Relaxed structures: amorphous SiO2/HfO2 with an oxide layer of 75% Ga and 25% Lu

Each slab has the added oxide between SiO2 below and HfO2 above. Learned potentials melted, quenched and relaxed it. DFT then relaxed only its middle, for up to 12 steps.

A slab (Ga6Hf24Lu2O108Si24), relaxed in r2SCAN:
164
Lattice="10.5 0 0 0 10.5 0 0 0 29" pbc="T T F"
O 5.676 0.878 5.334
O 5.989 3.707 5.466
O 4.788 8.552 5.55
O 7.83 5.786 5.741
O 5.156 6.067 6.096
Si 5.959 2.256 6.216
Si 6.423 5.077 6.242
O -0.001 6.681 6.189
O 2.629 6.923 6.228
Si 5.198 10.013 6.153
Si 4.192 7.309 6.456
O 2.158 2.069 6.61
O 1.403 4.589 6.605
Si 8.938 6.659 6.596
O 8.448 8.192 6.589
O 8.978 0.225 6.824
O 7.445 2.252 6.839
O 3.774 10.405 6.822
Si 1.363 6.176 6.929
O 10.113 2.678 7.132
O 6.44 9.789 7.174
O 4.737 2.256 7.316
Si 1.163 3.161 7.292
Si 3.377 1.341 7.406
Si 8.837 1.728 7.436
Si 8.029 9.513 7.382
O 6.666 4.734 7.836
O 8.926 6.031 8.107
O 4.245 7.67 8.053
O 1.363 6.406 8.556
O 6.693 7.176 8.677
O 1.645 3.34 8.847
Si 7.486 5.762 8.79
O 2.813 1.052 8.903
O 8.643 1.626 9.044
O 8.263 9.516 8.992
Si 5.213 7.354 9.294
Si 2.613 2.425 9.765
O 4.006 3.238 9.949
O 4.867 5.846 9.891
Si 8.24 0.354 9.979
Si 1.347 6.189 10.127
O 7.727 5.247 10.265
O 2.454 5.148 10.579
O 5.148 8.327 10.575
O 6.82 0.715 10.677
Si 3.991 4.722 10.652
O 10.48 5.498 10.677
O 1.659 7.55 10.965
O 9.254 0.202 11.242
O 1.921 2.103 11.178
Si 7.483 5.424 11.844
O 6.788 6.866 12.08
Si 5.713 8.076 12.101
Si 6.18 0.604 12.171
O 4.759 1.338 12.247
O 4.264 4.519 12.207
O 6.851 4.015 12.262
Si 10.36 5.15 12.258
O 0.025 8.809 12.433
Si 1.197 7.713 12.525
O 6.291 9.523 12.544
Si 1.255 2.337 12.613
O 0.217 3.596 12.63
Si 9.929 10.279 12.641
O 8.857 5.464 12.718
Ga 4.2 2.903 12.98
O 0.793 6.214 13.045
O 0.541 0.944 13.055
O 4.616 7.649 13.173
O 7.101 1.274 13.405
O 2.227 8.263 13.595
O 2.436 2.722 13.69
Ga 7.054 3.129 13.776
O 9.118 10.163 14.033
O 5.288 3.346 14.428
Si 3.648 8.196 14.356
O 3.909 9.744 14.795
Ga 7.564 0.144 14.992
O 7.988 3.277 15.277
O 6.59 9.213 15.549
O 3.817 7.244 15.665
Lu 1.87 3.529 15.762
O 0.427 8.254 15.816
Lu 0.063 10.305 15.796
O 0.284 5.046 15.887
Ga 5.329 2.812 16.131
Ga 9.079 4.406 16.098
O 6.182 1.172 16.186
O 0.764 1.875 16.219
Hf 4.984 9.963 16.413
O 8.676 0.661 16.453
O 3.621 2.459 16.617
O 8.502 6.009 16.809
Hf 0.009 6.872 17.022
O 3.071 9.12 17.479
O 6.124 3.321 17.689
O 9.215 3.352 17.701
O 5.59 5.979 17.652
Hf 3.84 7.172 17.706
Hf 7.682 1.833 17.835
O 1.914 6.541 17.809
O 9.033 8.252 17.834
O 5.62 8.488 17.805
O 1.855 3.663 17.931
Hf 7.281 7.157 17.992
O 0.419 10.29 17.963
Hf 0.483 1.962 18.251
O 4.697 0.531 18.367
Ga 3.639 2.06 18.444
O 7.243 0.188 18.852
O 2.171 1.151 19.109
O 9.322 1.256 19.105
O 10.423 5.846 19.058
Hf 2.085 9.636 19.16
Hf 9.189 9.703 19.248
Hf 5.609 4.605 19.254
Hf 1.827 5.031 19.333
O 3.773 5.713 19.317
O 7.417 5.756 19.421
Hf 9.024 4.475 19.46
Hf 5.655 9.663 19.474
O 4.114 3.182 19.782
O 7.367 3.198 19.825
O 7.353 8.418 19.826
O 3.835 8.58 19.845
O 0.334 3.379 19.895
O 0.416 8.68 19.884
O 2.12 4.481 21.492
O 5.617 4.484 21.491
O 9.111 4.485 21.492
O 2.119 9.731 21.492
O 5.618 9.734 21.493
O 9.111 9.736 21.494
O 2.123 1.955 21.684
O 5.623 1.957 21.689
O 9.123 1.959 21.689
O 2.124 7.205 21.685
O 5.624 7.208 21.69
O 9.122 7.209 21.689
Hf 0.373 3.071 21.976
Hf 3.873 3.072 21.976
Hf 7.372 3.075 21.979
Hf 0.374 8.321 21.977
Hf 3.874 8.322 21.977
Hf 7.372 8.325 21.981
Hf 2.123 0.486 23.076
Hf 5.623 0.487 23.079
Hf 9.122 0.489 23.078
Hf 2.124 5.735 23.075
Hf 5.623 5.735 23.078
Hf 9.122 5.738 23.077
O 0.37 4.442 23.444
O 3.873 4.441 23.448
O 0.37 9.692 23.446
O 3.874 9.692 23.449
O 0.376 1.633 23.503
O 3.871 1.634 23.503
O 7.374 1.637 23.505
O 7.368 4.445 23.451
O 0.375 6.883 23.502
O 3.873 6.883 23.503
O 7.374 6.886 23.505
O 7.368 9.696 23.453

A slab (Ga6Hf24Lu2O108Si24), relaxed in r2SCAN:
164
Lattice="10.5 0 0 0 10.5 0 0 0 29" pbc="T T F"
O 1.223 1.496 5.483
O 0.797 4.043 5.476
O 8.543 4.627 5.452
O 10.306 6.548 5.474
O 5.775 4.204 5.712
O 3.434 2.932 5.767
O 0.224 9.252 5.811
Si 10.056 5 5.956
Si 1.808 2.898 6.092
Si 1.114 0.074 6.264
Si 7.151 4.893 6.276
O 6.842 6.506 6.308
O 2.092 7.518 6.304
O 2.669 10.062 6.317
Si 0.482 7.724 6.356
O 4.549 8.046 6.614
Si 4.738 3.371 6.67
Si 3.081 8.616 6.951
Si 5.918 7.465 7.245
O 5.706 2.26 7.44
O 0.391 0.531 7.632
O 10.038 4.964 7.587
O 1.788 3.089 7.729
O 7.397 4.171 7.722
O 6.677 8.809 7.726
O 8.363 1.619 7.817
O 4.088 4.281 7.866
O 0.072 7.45 7.931
Si 7.131 2.637 8.207
Si 9.507 0.617 8.44
O 5.611 6.534 8.537
O 2.691 8.867 8.517
O 8.942 9.605 8.544
Si 2.647 4.184 8.601
O 1.87 5.605 8.591
Si 0.286 5.98 8.612
Si 7.537 9.067 9.072
O 4.469 0.283 9.664
O 6.564 2.213 9.693
O 9.731 1.123 9.918
Si 6.526 6.41 9.934
O 7.595 7.636 9.86
Si 3.204 9.744 9.892
O 10.245 6.004 10.096
O 6.932 10.146 10.062
O 2.9 3.856 10.165
O 7.43 5.068 10.236
Si 5.88 0.843 10.363
O 2.052 0.237 10.594
O 0.359 3.301 10.718
O 3.502 8.567 10.929
Si 9.832 2.094 11.152
Si 1.801 3.685 11.332
O 5.575 6.532 11.298
O 8.413 2.76 11.51
Si 7.89 4.292 11.624
Si 10.411 5.915 11.688
O 5.779 1.03 11.936
Si 1.715 0.913 12.042
O 1.493 5.237 11.952
Lu 3.277 6.98 12.13
O 2.329 2.458 12.237
O 0.11 1.207 12.262
O 9.221 5.007 12.26
O 10.353 7.345 12.366
O 6.602 4.49 12.566
Si 6.086 6.015 12.871
O 2.237 0.021 13.252
O 7.895 9.695 13.445
Ga 6.6 0.495 13.496
O 7.277 6.91 13.462
O 4.629 6.096 13.586
Hf 9.02 8.172 13.697
O 2.697 8.014 13.843
O 0.194 9.156 14.304
Si 1.797 9.315 14.306
O 7.282 1.939 14.432
O 5.115 0.129 14.535
O 6.971 4.53 15.209
O 9.186 6.774 15.324
Si 6.754 2.958 15.511
Lu 3.634 6.722 15.61
Hf 3.923 1.073 15.654
O 1.94 5.168 15.722
O 2.371 10.075 15.667
O 5.121 2.798 15.913
Ga 7.374 6.218 15.882
Ga 0.399 6.278 15.923
O 2.258 2.387 16.01
O 5.805 7.25 15.969
O 9.77 3.002 16.097
O 1.579 7.649 16.082
Ga 0.576 1.808 16.277
O 7.242 2.675 17.147
O 3.777 8.28 17.152
O 0.393 0.292 17.319
O 4.494 0.238 17.358
Hf 2.171 4.125 17.492
O 0.104 5.373 17.546
Hf 5.715 8.668 17.487
Hf 1.877 9.019 17.51
O 7.446 5.105 17.598
O 3.98 5.321 17.55
O 7.614 7.629 17.576
O 7.411 10.073 17.632
Hf 9.087 3.758 17.814
Hf 5.468 3.765 17.98
O 0.048 8.26 17.987
O 0.749 2.842 18.308
O 3.608 2.823 18.287
Ga 8.838 8.85 18.311
Hf 7.322 0.961 19.047
O 5.447 7.365 19.041
O 8.945 2.195 19.091
O 2.189 7.578 19.093
Hf 4.067 1.027 19.156
Hf 0.241 1.109 19.163
Hf 7.337 6.341 19.205
Ga 3.713 6.448 19.225
Hf 0.304 6.567 19.233
O 5.773 2.224 19.267
O 2.152 0.063 19.357
O 2.087 5.06 19.47
O 5.758 4.872 19.623
O 9.139 4.949 19.607
O 5.616 10.183 19.606
O 9.154 10.248 19.587
O 8.988 7.492 19.705
O 0.369 0.869 21.243
O 3.875 0.865 21.238
O 7.38 0.866 21.238
O 3.885 6.12 21.244
O 7.379 6.119 21.247
O 0.379 6.121 21.252
O 0.376 3.595 21.441
O 3.879 3.592 21.429
O 7.379 3.591 21.438
O 0.374 8.84 21.444
O 3.875 8.84 21.437
O 7.379 8.838 21.44
Hf 2.13 4.711 21.728
Hf 5.629 4.709 21.726
Hf 9.127 4.71 21.734
Hf 2.125 9.957 21.727
Hf 5.628 9.954 21.721
Hf 9.125 9.958 21.728
Hf 0.375 2.122 22.828
Hf 3.877 2.122 22.82
Hf 7.376 2.118 22.825
Hf 0.376 7.374 22.837
Hf 3.878 7.371 22.831
Hf 7.377 7.37 22.834
O 2.125 0.83 23.195
O 5.628 0.826 23.19
O 9.123 0.827 23.201
O 2.13 3.271 23.25
O 2.135 6.079 23.202
O 5.628 6.076 23.203
O 9.126 6.078 23.209
O 5.624 3.268 23.251
O 9.124 3.269 23.258
O 2.126 8.522 23.258
O 5.626 8.52 23.254
O 9.124 8.521 23.262

A slab (Ga6Hf24Lu2O108Si24), relaxed in r2SCAN:
164
Lattice="10.5 0 0 0 10.5 0 0 0 29" pbc="T T F"
O 5.078 5.465 5.423
O 4.267 8.167 5.369
O 4.216 2.88 5.497
O 3.462 0.288 5.612
O 9.48 2.924 5.809
O 1.594 2.156 5.891
O 6.843 3.628 5.862
Si 5.203 6.975 6.048
O 1.657 8.867 6.008
Si 5.261 3.991 6.122
Si 3.259 9.254 6.119
O 10.28 0.239 6.244
Si 3.172 1.799 6.168
O 6.788 7.422 6.151
O 8.656 5.58 6.332
Si 0.085 1.847 6.44
Si 8.335 3.964 6.436
O 9.494 8.159 6.38
Si 0.212 9.227 6.731
Si 8.275 7.118 6.812
O 4.516 6.729 7.488
O 4.916 3.97 7.735
O 3.715 9.208 7.69
O 3.427 1.845 7.779
O 0.013 2.103 8.042
O 8.313 3.641 8.017
O 0.502 9.185 8.35
O 8.092 7.309 8.432
Si 3.869 7.798 8.487
Si 4.4 2.756 8.708
O 6.864 9.916 8.777
Si 9.313 2.744 8.91
O 2.362 7.375 8.915
O 5.733 1.923 9.103
Si 6.928 8.335 9.239
O 8.398 1.454 9.278
O 5.318 7.934 9.405
Si 6.912 0.887 9.528
Si 1.262 8.454 9.576
O 3.824 3.197 10.135
O 9.609 3.558 10.266
O 2.256 9.415 10.4
O 0.039 7.907 10.534
O 7.764 8.362 10.624
O 1.504 3.237 10.973
O 6.822 0.771 11.14
Si 2.951 2.708 11.417
Si 9.165 8.17 11.38
Si 0.076 3.611 11.536
O 2.817 1.111 11.573
O 4.706 9.845 11.55
Si 3.09 10.032 11.652
O 0.144 5.114 12.154
Si 5.891 0.17 12.305
O 8.798 6.946 12.41
O 9.387 9.473 12.366
O 10.163 2.627 12.778
O 3.382 3.32 12.837
O 2.656 9.305 13.006
O 2.306 6.395 13.101
O 6.84 9.645 13.142
O 5.402 1.266 13.349
Si 0.976 5.644 13.425
Si 8.371 9.751 13.607
Ga 3.311 7.813 13.782
O 4.901 6.882 13.858
Ga 4.585 2.67 14.047
Si 8.951 6.935 14.004
O 0.081 6.803 14.258
Si 10.399 2.865 14.359
O 5.638 4.198 14.35
O 0.883 4.281 14.435
O 8.739 0.471 14.552
O 8.506 8.408 14.597
Si 4.819 5.565 14.775
O 8.07 5.984 14.914
O 1.073 1.938 15.096
O 9.061 3.033 15.197
O 3.332 5.194 15.272
O 2.788 8.284 15.524
O 3.834 2.468 15.79
O 5.361 9.165 15.762
Lu 7.351 4.145 15.897
Ga 1.18 7.581 15.947
Hf 2.256 3.738 16.079
Lu 6.864 7.781 16.068
Ga 1 0.422 16.198
Ga 8.157 1.067 16.174
O 5.661 5.963 16.15
O 0.257 9.191 16.224
O 6.666 2.077 16.395
O 0.775 5.977 16.66
O 9.87 1.024 17.083
Hf 4.124 9.117 17.172
O 2.525 0.216 17.264
O 7.77 10.21 17.554
Hf 4.984 2.281 17.711
O 1.013 3.278 17.678
O 8.615 4.426 17.706
O 8.471 7.476 17.717
O 3.454 4.132 17.757
O 6 4.091 17.788
O 3.258 7.253 17.819
O 5.735 7.725 17.971
O 5.061 0.274 18.138
Hf 9.663 9.387 18.065
Hf 4.806 5.806 18.156
Hf 9.927 5.938 18.175
O 0.395 7.841 18.642
Ga 10.321 2.024 18.665
O 0.451 0.047 19.046
Hf 7.451 3.982 19.345
Hf 6.882 0.218 19.412
Hf 2.349 0.534 19.387
O 6.318 2.199 19.356
Hf 2.19 3.876 19.398
O 0.97 5.5 19.449
Hf 2.139 7.292 19.454
Hf 7.198 7.555 19.49
O 3.624 2.206 19.566
O 6.22 5.747 19.605
O 8.858 2.369 19.72
O 3.088 9.172 19.732
O 8.624 9.229 19.83
O 3.521 5.672 19.863
O 8.749 5.782 19.898
O 1.15 2.231 19.953
O 6.063 9.12 20.07
O 2.374 0.461 21.51
O 7.624 0.458 21.51
O 2.374 3.959 21.512
O 7.622 3.96 21.512
O 2.374 7.46 21.509
O 7.624 7.456 21.509
O 4.902 0.46 21.711
O 10.154 0.457 21.71
O 4.902 3.963 21.71
O 10.152 3.954 21.711
O 4.903 7.46 21.708
O 10.152 7.457 21.707
Hf 3.791 2.211 21.994
Hf 9.041 2.205 21.996
Hf 3.79 5.712 21.995
Hf 9.041 5.707 21.994
Hf 3.791 9.209 21.995
Hf 9.042 9.208 21.994
Hf 1.13 0.455 23.098
Hf 6.377 0.458 23.097
Hf 1.128 3.954 23.097
Hf 6.376 3.96 23.098
Hf 1.127 7.456 23.096
Hf 6.379 7.458 23.096
O 2.425 2.207 23.468
O 5.231 2.212 23.523
O 7.672 2.208 23.466
O 10.484 2.205 23.522
O 2.425 5.71 23.468
O 5.234 5.712 23.522
O 7.676 5.711 23.469
O 10.485 5.706 23.519
O 2.425 9.207 23.468
O 5.233 9.208 23.521
O 7.674 9.211 23.466
O 10.484 9.206 23.521

A slab (Ga6Hf24Lu2O108Si24), relaxed in r2SCAN:
164
Lattice="10.5 0 0 0 10.5 0 0 0 29" pbc="T T F"
O 6.141 0.869 5.393
O 4.824 8.987 5.514
O 6.362 3.542 5.62
O 5.346 5.989 5.571
O 8.602 1.873 5.68
O 3.577 0.885 6.013
Si 7.016 2.098 6.02
Si 4.957 0.007 6.121
O 10.083 3.88 6.143
O 0.947 1.643 6.154
O 1.465 5.712 6.247
O 9.335 6.486 6.204
Si 5.143 7.518 6.181
Si 9.977 2.309 6.489
Si 5.979 4.816 6.549
Si 10.425 5.354 6.699
O 6.708 7.78 6.661
Si 2.174 0.802 6.834
O 1.809 9.721 6.806
O 3.753 7.246 7.044
Si 7.979 6.825 7.079
O 7.331 5.355 7.268
Si 2.366 6.455 7.398
O 6.782 2.084 7.632
O 5.356 10.391 7.718
O 5.014 4.557 7.83
O 1.222 7.476 7.943
O 9.706 1.882 8.035
Si 1.21 9.049 8.153
O 10.347 5.186 8.315
O 2.41 1.189 8.43
O 8.545 7.534 8.399
O 10.334 9.829 8.428
Si 6.513 0.741 8.489
O 2.702 5.34 8.525
O 7.905 10.429 8.508
Si 9.359 0.531 8.869
Si 4.13 4.897 9.146
O 2.063 9.419 9.51
Si 2.642 0.399 9.835
O 6.044 1.457 9.855
Si 0.298 5.421 9.857
O 3.637 3.568 10.001
O 4.85 5.945 10.117
Si 8.543 7.342 10.076
O 1.247 6.671 10.334
O 1.02 4.076 10.439
O 9.167 0.714 10.482
O 9.396 5.993 10.464
O 4.045 0.094 10.584
O 1.879 1.529 10.718
Si 2.291 3.119 10.823
O 9.023 8.704 10.837
O 7.173 7.024 10.911
Si 5.507 0.571 11.089
O 6.69 9.952 11.187
O 3.46 7.857 11.426
Si 8.358 10.106 11.431
Si 4.333 6.463 11.569
Si 2.078 6.975 11.66
O 2.99 5.625 12.02
O 2.68 3.063 12.433
O 5.375 1.381 12.492
O 10.141 2.86 12.453
Si 7.067 6.625 12.491
O 5.451 6.415 12.703
O 7.764 5.203 12.821
O 1.178 7.402 12.901
O 8.399 0.047 12.97
Ga 1.133 3.004 13.533
Ga 4.022 2.04 13.638
Hf 9.06 3.921 13.595
O 7.519 7.714 13.588
O 0.371 5.007 13.837
Lu 6.935 0.817 14.297
Si 0.827 6.544 14.25
O 7.46 2.903 14.477
O 4.708 3.533 14.564
O 2.376 2.283 14.734
O 4.804 0.841 14.931
O 10.156 2.704 14.994
O 10.15 7.312 14.97
Ga 8.365 7.347 15.148
O 2.157 6.431 15.185
Hf 6.389 4.285 15.492
O 7.964 5.54 15.697
O 4.511 8.669 15.692
Ga 3.694 7.112 15.819
Hf 3.319 3.5 16.083
O 4.676 5.489 16.139
O 7.06 0.219 16.401
Si 0.091 3.142 16.449
O 1.371 4.142 16.394
Hf 4.561 10.348 16.703
O 8.049 8.065 16.807
Ga 8.447 9.853 17.235
O 3.702 1.987 17.305
O 6.334 3.557 17.291
O 9.515 4.003 17.299
O 0.262 1.926 17.523
O 10.297 9.743 17.507
O 2.739 9.985 17.532
O 3.173 7.022 17.693
O 10.29 6.748 17.758
Hf 8.495 5.767 17.885
O 3.181 4.39 18.01
O 6.595 6.338 18.001
Hf 1.471 5.721 18.07
Ga 1.194 0.32 18.18
Hf 4.82 5.646 18.326
O 4.984 9.376 18.522
O 8.387 9.494 19.103
Hf 3.391 2.749 19.25
Hf 9.974 3.019 19.243
Lu 6.694 8.225 19.159
Hf 10.126 8.359 19.174
Hf 3.149 8.532 19.174
Hf 6.702 2.913 19.258
O 0.956 4.339 19.321
O 8.269 4.288 19.336
O 1.599 1.675 19.605
O 8.381 1.754 19.642
O 5.069 4.17 19.622
O 8.575 6.944 19.65
O 1.341 9.466 19.558
O 5.025 1.642 19.669
O 1.568 6.973 19.661
O 4.747 7.058 19.738
O 3.191 2.875 21.342
O 6.699 2.872 21.341
O 10.198 2.872 21.344
O 3.191 8.124 21.339
O 6.699 8.122 21.336
O 10.196 8.122 21.339
O 3.199 0.349 21.533
O 6.7 0.347 21.535
O 10.2 0.345 21.534
O 3.199 5.598 21.534
O 6.701 5.596 21.529
O 10.202 5.594 21.535
Hf 1.449 1.466 21.826
Hf 4.951 1.464 21.825
Hf 8.451 1.464 21.826
Hf 1.449 6.715 21.825
Hf 4.951 6.714 21.82
Hf 8.452 6.713 21.822
Hf 3.199 4.131 22.925
Hf 6.702 4.13 22.922
Hf 10.2 4.129 22.928
Hf 3.199 9.381 22.923
Hf 6.7 9.376 22.922
Hf 10.2 9.377 22.924
O 1.449 2.839 23.298
O 4.949 2.839 23.293
O 8.45 2.837 23.297
O 4.953 5.28 23.349
O 1.447 8.088 23.294
O 4.95 8.088 23.288
O 8.449 8.085 23.291
O 1.451 0.03 23.353
O 4.95 0.028 23.352
O 8.451 0.027 23.353
O 1.452 5.281 23.355
O 8.449 5.279 23.351

A slab (Ga6Hf24Lu2O108Si24), relaxed in r2SCAN:
164
Lattice="10.5 0 0 0 10.5 0 0 0 29" pbc="T T F"
O 1.266 4.502 5.415
O 0.423 7.21 5.523
O 9.204 5.132 5.592
O 2.024 1.841 5.74
O 6.231 4.824 5.779
O 7.524 7.031 5.848
O 1.295 9.807 5.808
O 6.347 9.361 5.929
Si 0.225 5.643 5.979
O 9.134 9.117 5.963
O 3.734 3.728 6.124
Si 2.143 3.384 6.244
Si 7.704 5.474 6.186
Si 0.193 8.676 6.248
O 3.873 10.435 6.332
Si 7.675 8.526 6.41
Si 2.305 0.413 6.474
Si 4.957 4.532 6.808
Si 5.14 9.681 7.005
O 4.251 5.845 7.446
O 0.579 5.734 7.573
O 7.866 5.01 7.735
O 4.654 8.32 7.744
O 1.551 3.405 7.785
O 0.396 8.59 7.84
O 5.615 3.677 8.025
O 7.579 8.41 8.035
O 2.048 0.667 8.057
O 5.914 10.472 8.206
O 7.849 2.363 8.474
Si 4.088 7.032 8.534
Si 7.139 3.821 8.554
Si 1.022 4.642 8.697
O 2.556 7.418 8.884
Si 7.001 9.549 9.03
O 10.399 1.425 9.224
Si 1.189 8.236 9.188
O 8.268 10.494 9.399
Si 1.318 0.673 9.479
Si 8.79 1.505 9.521
O 10.111 4.717 9.566
O 2.083 4.716 9.928
O 4.736 6.811 10.037
O 1.179 9.631 9.958
O 7.052 4.167 10.094
O 0.174 7.319 10.083
O 6.505 9.031 10.436
O 2.315 1.265 10.62
Si 9.986 5.968 10.641
O 8.429 6.155 11.022
O 8.685 2.046 11.059
O 0.596 2.996 11.444
Si 1.515 4.323 11.439
Si 7.366 4.96 11.435
Si 4.962 6.696 11.671
O 5.898 5.418 11.945
O 0.476 5.529 11.884
Si 2.8 0.609 12.029
Si 6.957 8.933 11.986
Si 9.935 2.11 12.114
O 2.573 9.53 12.13
O 10.386 0.556 12.217
O 4.411 0.933 12.18
O 8.504 8.6 12.271
O 2.754 4.131 12.404
O 5.836 7.861 12.424
O 8.057 4.082 12.542
O 3.64 6.615 12.643
Ga 10.002 9.423 12.716
O 6.675 10.294 12.848
Si 5.248 0.293 13.386
O 2.194 1.296 13.397
O 9.946 2.628 13.709
Lu 2.727 8.269 13.738
O 0.53 8.746 14.025
Hf 3.328 4.895 14.123
Ga 8.658 3.972 14.216
O 4.414 9.6 14.156
O 4.965 3.943 14.545
O 5.422 1.29 14.702
Hf 1.25 2.071 14.862
O 1.921 3.913 15.046
O 9.287 5.446 14.99
O 7.451 2.954 15.099
Si 5.881 2.826 15.237
O 3.126 6.577 15.37
O 0.089 0.68 15.836
Ga 0.409 9.376 15.801
Ga 8.624 6.662 16.069
O 7.018 7.462 16.14
Lu 4.086 10.379 16.081
O 2.788 1.527 16.242
O 2.283 8.996 16.154
O 9.952 7.993 16.64
O 5.546 2.766 16.827
Hf 3.011 7.301 17.209
O 4.649 8.737 17.399
Ga 6.101 7.517 17.652
O 1.14 3.157 17.948
O 8.665 6.006 17.912
O 4.714 6.226 17.915
O 8.254 0.607 18.027
O 8.328 3.147 18.012
O 1.381 6.283 18.018
O 4.708 0.753 18.077
O 1.162 0.611 18.22
Hf 2.783 1.888 18.192
Hf 6.637 1.984 18.278
Ga 10.164 7.074 18.341
Hf 9.983 1.988 18.414
O 2.846 8.667 19.138
O 6.57 8.667 19.101
O 3.316 3.56 19.155
O 10.011 8.692 19.295
Hf 1.348 4.693 19.433
Hf 8.286 4.668 19.438
Hf 4.686 9.756 19.402
O 6.328 3.49 19.501
Hf 4.802 4.944 19.532
Hf 8.218 9.827 19.531
Hf 1.261 9.762 19.616
O 10.042 3.464 19.801
O 3.024 0.634 19.986
O 6.508 0.614 19.973
O 9.917 0.676 20.034
O 6.598 5.932 19.974
O 10.121 5.955 19.967
O 3.015 5.867 20.067
O 4.782 4.744 21.628
O 8.278 4.747 21.625
O 1.278 4.752 21.625
O 1.273 9.998 21.625
O 4.78 9.995 21.63
O 8.27 9.998 21.628
O 1.279 2.022 21.827
O 4.779 2.019 21.834
O 8.277 2.023 21.829
O 1.277 7.274 21.811
O 4.776 7.268 21.819
O 8.274 7.272 21.815
Hf 3.026 0.908 22.121
Hf 6.527 0.905 22.122
Hf 10.026 0.908 22.114
Hf 3.024 6.155 22.109
Hf 6.526 6.153 22.109
Hf 10.025 6.157 22.103
Hf 1.279 3.494 23.211
Hf 4.78 3.49 23.215
Hf 8.28 3.493 23.213
Hf 1.275 8.738 23.204
Hf 4.777 8.736 23.209
Hf 8.275 8.736 23.207
O 3.028 2.342 23.648
O 6.53 2.34 23.65
O 10.03 2.342 23.642
O 3.026 4.781 23.581
O 6.53 4.78 23.584
O 10.028 4.783 23.576
O 3.023 7.586 23.635
O 6.525 7.584 23.636
O 10.026 7.587 23.631
O 3.021 10.026 23.583
O 6.524 10.024 23.589
O 10.021 10.027 23.579

A slab (Ga6Hf24Lu2O108Si24), relaxed in r2SCAN:
164
Lattice="10.5 0 0 0 10.5 0 0 0 29" pbc="T T F"
O 4.432 2.27 5.314
O 1.666 3.479 5.431
O 6.175 0.134 5.599
O 7.003 2.709 5.731
O 9.395 3.806 5.658
Si 5.783 1.675 6.041
Si 3.135 2.977 6.047
O 8.606 9.774 5.983
O 7.207 5.324 6.274
O 6.801 7.912 6.256
O 0.163 8.031 6.306
Si 0.353 3.848 6.382
Si 7.929 3.869 6.384
Si 7.053 9.508 6.425
O 0.58 0.2 6.539
O 3.737 4.37 6.612
Si 10.016 9.482 6.722
O 2.503 6.864 6.758
O 0.433 5.36 6.999
O 2.725 1.775 7.052
Si 6.63 6.561 7.161
Si 0.928 6.899 7.212
Si 3.577 5.791 7.358
O 5.041 6.431 7.449
Si 1.262 1.297 7.542
O 0.365 2.667 7.529
O 5.627 1.62 7.675
O 8.175 3.65 7.971
O 6.676 9.743 7.998
O 9.646 9.429 8.29
O 7.392 6.573 8.605
Si 6.426 0.661 8.733
O 2.892 5.455 8.789
O 0.65 7.372 8.767
O 1.536 0.612 8.97
O 7.923 1.244 8.996
Si 7.924 2.851 9.328
Si 10.167 8.446 9.475
O 6.481 3.232 9.988
O 5.828 0.477 10.231
O 5.078 5.365 10.203
Si 7.587 6.933 10.152
Si 3.478 5.372 10.273
O 8.989 7.716 10.292
O 8.931 3.389 10.432
Si 0.993 0.38 10.498
O 0.443 9.364 10.549
O 0 1.592 10.677
O 6.382 7.819 10.803
Si 6.256 4.531 10.936
O 7.568 5.517 10.922
O 2.997 6.753 11.004
O 2.967 4.111 11.113
Si 9.864 2.763 11.568
O 4.09 10.036 11.745
Si 5.55 0.222 11.796
O 1.829 0.512 11.908
O 0.206 3.998 12.153
Si 6.2 7.993 12.413
Ga 1.911 4.225 12.529
O 5.952 4.268 12.473
Si 3.114 7.202 12.524
O 6.391 9.598 12.638
Si 2.81 10.03 12.715
O 5.635 1.524 12.773
O 9.152 2.039 12.826
O 2.212 8.506 12.827
O 4.666 7.51 12.952
O 7.22 7.129 13.252
O 2.389 5.981 13.416
O 2.203 3.082 13.929
Lu 6.904 5.278 13.992
O 3.278 10.352 14.234
Si 5.84 2.019 14.312
Ga 9.056 2.797 14.418
O 4.792 3.256 14.688
O 8.94 4.646 14.688
O 7.223 2.722 14.76
Si 3.25 3.438 15.092
O 0.681 10.296 15.072
O 5.593 0.78 15.339
Ga 1.996 6.257 15.265
Hf 4.67 9.565 15.531
Ga 1.278 1.373 15.592
O 6.203 8.416 15.594
O 0.415 7.158 15.745
Ga 1.3 8.789 15.715
O 10.26 2.384 15.807
O 2.981 7.844 15.791
O 2.89 4.804 15.871
O 2.872 2.195 16.131
O 6.841 5.853 16.191
Ga 8.353 4.835 16.379
Hf 6.535 7.554 17.296
O 4.526 9 17.5
O 8.133 3.434 17.62
O 9.06 5.791 17.737
O 8.432 8.373 17.69
O 1.361 8.849 17.666
O 1.428 1.106 17.802
O 8.182 0.776 17.917
O 4.986 3.44 17.91
O 1.501 6.225 17.944
O 4.854 6.429 17.944
O 4.936 0.937 17.982
Lu 9.907 2.042 17.958
Hf 10.218 7.434 18.033
Hf 3.135 7.505 18.136
Hf 3.311 2.13 18.163
Hf 6.602 2.151 18.307
O 10.282 3.702 19.239
O 6.501 8.819 19.203
O 2.891 3.688 19.277
Hf 5.003 4.934 19.324
Hf 8.301 9.839 19.311
Hf 8.416 4.774 19.417
Hf 4.873 9.979 19.392
Hf 1.317 10.145 19.355
Hf 1.357 4.936 19.468
O 10.155 8.875 19.506
O 3.088 8.878 19.61
O 6.739 3.541 19.745
O 6.769 6.055 19.708
O 3.111 0.92 19.825
O 10.152 0.863 19.822
O 6.61 0.816 19.899
O 3.211 6.162 19.861
O 10.139 6.232 19.877
O 1.406 4.983 21.5
O 4.905 4.986 21.498
O 8.415 4.984 21.499
O 1.407 10.233 21.499
O 4.909 10.237 21.498
O 8.415 10.233 21.499
O 1.407 2.261 21.695
O 4.904 2.264 21.692
O 8.404 2.261 21.697
O 1.403 7.511 21.698
O 4.903 7.513 21.695
O 8.401 7.51 21.697
Hf 3.155 1.15 21.982
Hf 10.155 1.148 21.982
Hf 6.653 1.151 21.983
Hf 3.152 6.401 21.984
Hf 6.652 6.4 21.985
Hf 10.153 6.398 21.985
Hf 1.407 3.735 23.084
Hf 4.904 3.735 23.082
Hf 8.408 3.735 23.083
Hf 1.404 8.986 23.084
Hf 4.904 8.986 23.084
Hf 8.405 8.984 23.084
O 3.156 2.589 23.508
O 6.652 2.59 23.508
O 10.156 2.589 23.506
O 3.154 5.031 23.457
O 6.655 5.029 23.454
O 10.157 5.029 23.459
O 3.155 7.84 23.509
O 6.65 7.839 23.512
O 10.152 7.838 23.509
O 3.154 10.28 23.455
O 6.656 10.28 23.453
O 10.156 10.278 23.457
